Relaxed structures from a DFT study of atomic F adsorbed on Si-terminated Mo5Si3(110)

They can include metastable forms and reference structures, such as a clean host or a free molecule. Learned potentials proposed many of the starting structures, and made any amorphous part.

A slab (FMo30Si24), relaxed in rev-vdW-DF2 with the first 21 atoms held:
55
Lattice="10.0396 0 0 -0.743 10.012 0 0 0 22.5" pbc="T T F"
Si 9.141 0.834 6
Si 7.344 2.503 6
Si 5.547 4.172 6
Si 3.75 5.84 6
Si 1.953 7.509 6
Si 0.156 9.178 6
Mo 6.842 0.161 7.01
Mo 1.4 1.508 7.01
Mo 3.248 3.498 7.01
Mo 7.846 4.845 7.01
Mo -0.346 6.835 7.01
Mo 4.251 8.183 7.01
Si 4.121 0.834 7.129
Si 0.527 4.172 7.129
Si 6.973 7.509 7.129
Mo 8.93 2.409 8.058
Mo 5.758 2.597 8.058
Mo 5.335 5.746 8.058
Mo 2.164 5.935 8.058
Mo 1.741 9.083 8.058
Mo 8.61 9.272 8.058
Mo 5.002 0.017 9.428
Si 0.77 0.831 9.381
Si 7.473 0.838 9.38
Mo 3.241 1.652 9.428
Mo 1.415 3.347 9.405
Si 3.877 4.177 9.38
Si 7.224 4.175 9.388
Mo -0.361 4.997 9.444
Mo 7.861 6.684 9.444
Si 0.276 7.505 9.388
Si 3.623 7.504 9.38
Mo 6.085 8.334 9.405
Mo 8.931 2.452 10.744
Mo 5.758 2.597 10.726
Mo 5.379 5.751 10.745
Mo 2.121 5.93 10.744
Mo 1.741 9.084 10.727
Mo 8.607 9.229 10.745
Mo 6.835 0.179 11.729
Mo 1.406 1.491 11.729
Mo 3.267 3.492 11.728
Mo 4.233 8.188 11.728
Si 4.121 0.834 11.843
Si 0.632 4.075 11.773
Mo 7.873 4.873 11.849
Mo -0.372 6.806 11.849
Si 6.867 7.607 11.773
Si 9.141 0.834 12.746
Si 3.75 5.84 12.746
Si 7.338 2.491 12.778
Si 5.535 4.164 12.777
Si 1.965 7.516 12.778
Si 0.162 9.19 12.777
F 8.767 5.843 13.503

A slab (FMo30Si24), relaxed in rev-vdW-DF2 with the first 21 atoms held:
55
Lattice="10.0396 0 0 -0.743 10.012 0 0 0 22.5" pbc="T T F"
Si 9.141 0.834 6
Si 7.344 2.503 6
Si 5.547 4.172 6
Si 3.75 5.84 6
Si 1.953 7.509 6
Si 0.156 9.178 6
Mo 6.842 0.161 7.01
Mo 1.4 1.508 7.01
Mo 3.248 3.498 7.01
Mo 7.846 4.845 7.01
Mo -0.346 6.835 7.01
Mo 4.251 8.183 7.01
Si 4.121 0.834 7.129
Si 0.527 4.172 7.129
Si 6.973 7.509 7.129
Mo 8.93 2.409 8.058
Mo 5.758 2.597 8.058
Mo 5.335 5.746 8.058
Mo 2.164 5.935 8.058
Mo 1.741 9.083 8.058
Mo 8.61 9.272 8.058
Mo 5.001 0.019 9.439
Si 0.766 0.812 9.382
Si 7.477 0.822 9.381
Mo 3.241 1.652 9.426
Mo 1.402 3.345 9.426
Si 3.873 4.168 9.377
Si 7.22 4.176 9.377
Mo -0.348 4.998 9.426
Mo 7.853 6.691 9.426
Si 0.288 7.531 9.382
Si 3.616 7.521 9.381
Mo 6.093 8.325 9.439
Mo 8.936 2.439 10.71
Mo 5.741 2.581 10.724
Mo 5.353 5.762 10.725
Mo 2.157 5.905 10.71
Mo 1.766 9.114 10.785
Mo 8.585 9.242 10.785
Mo 6.823 0.156 11.735
Mo 1.41 1.552 11.712
Mo 3.241 3.487 11.736
Mo 7.853 4.856 11.735
Mo -0.355 6.79 11.712
Mo 4.271 8.186 11.735
Si 0.527 4.171 11.845
Si 4.114 0.843 11.856
Si 6.98 7.5 11.856
Si 9.15 0.911 12.728
Si 7.336 2.506 12.747
Si 3.758 5.836 12.748
Si 1.944 7.433 12.728
Si 5.547 4.171 12.751
Si 0.156 9.177 12.809
F 0.156 9.179 14.445

A slab (FMo30Si24), relaxed in rev-vdW-DF2 with the first 21 atoms held:
55
Lattice="10.0396 0 0 -0.743 10.012 0 0 0 22.5" pbc="T T F"
Si 9.141 0.834 6
Si 7.344 2.503 6
Si 5.547 4.172 6
Si 3.75 5.84 6
Si 1.953 7.509 6
Si 0.156 9.178 6
Mo 6.842 0.161 7.01
Mo 1.4 1.508 7.01
Mo 3.248 3.498 7.01
Mo 7.846 4.845 7.01
Mo -0.346 6.835 7.01
Mo 4.251 8.183 7.01
Si 4.121 0.834 7.129
Si 0.527 4.172 7.129
Si 6.973 7.509 7.129
Mo 8.93 2.409 8.058
Mo 5.758 2.597 8.058
Mo 5.335 5.746 8.058
Mo 2.164 5.935 8.058
Mo 1.741 9.083 8.058
Mo 8.61 9.272 8.058
Mo 5.008 0.011 9.428
Si 0.773 0.834 9.377
Si 7.465 0.827 9.373
Mo 3.244 1.649 9.431
Mo 1.412 3.35 9.43
Si 3.874 4.174 9.377
Si 7.224 4.168 9.372
Mo -0.348 4.984 9.427
Mo 7.871 6.675 9.39
Si 0.283 7.505 9.372
Si 3.633 7.512 9.373
Mo 6.105 8.315 9.516
Mo 8.941 2.422 10.722
Mo 5.747 2.592 10.727
Mo 5.37 5.773 10.734
Mo 2.152 5.923 10.722
Mo 1.746 9.095 10.726
Mo 8.586 9.235 10.734
Mo 6.839 0.253 11.737
Mo 1.405 1.509 11.729
Mo 3.247 3.494 11.729
Mo 7.852 4.835 11.725
Mo -0.336 6.829 11.726
Mo 4.159 8.18 11.737
Si 4.109 0.846 11.833
Si 0.533 4.167 11.847
Si 7.105 7.385 11.852
Si 9.15 0.845 12.748
Si 3.74 5.831 12.748
Si 7.348 2.529 12.789
Si 5.537 4.178 12.758
Si 1.927 7.503 12.789
Si 0.149 9.187 12.758
F 6.17 8.253 13.14
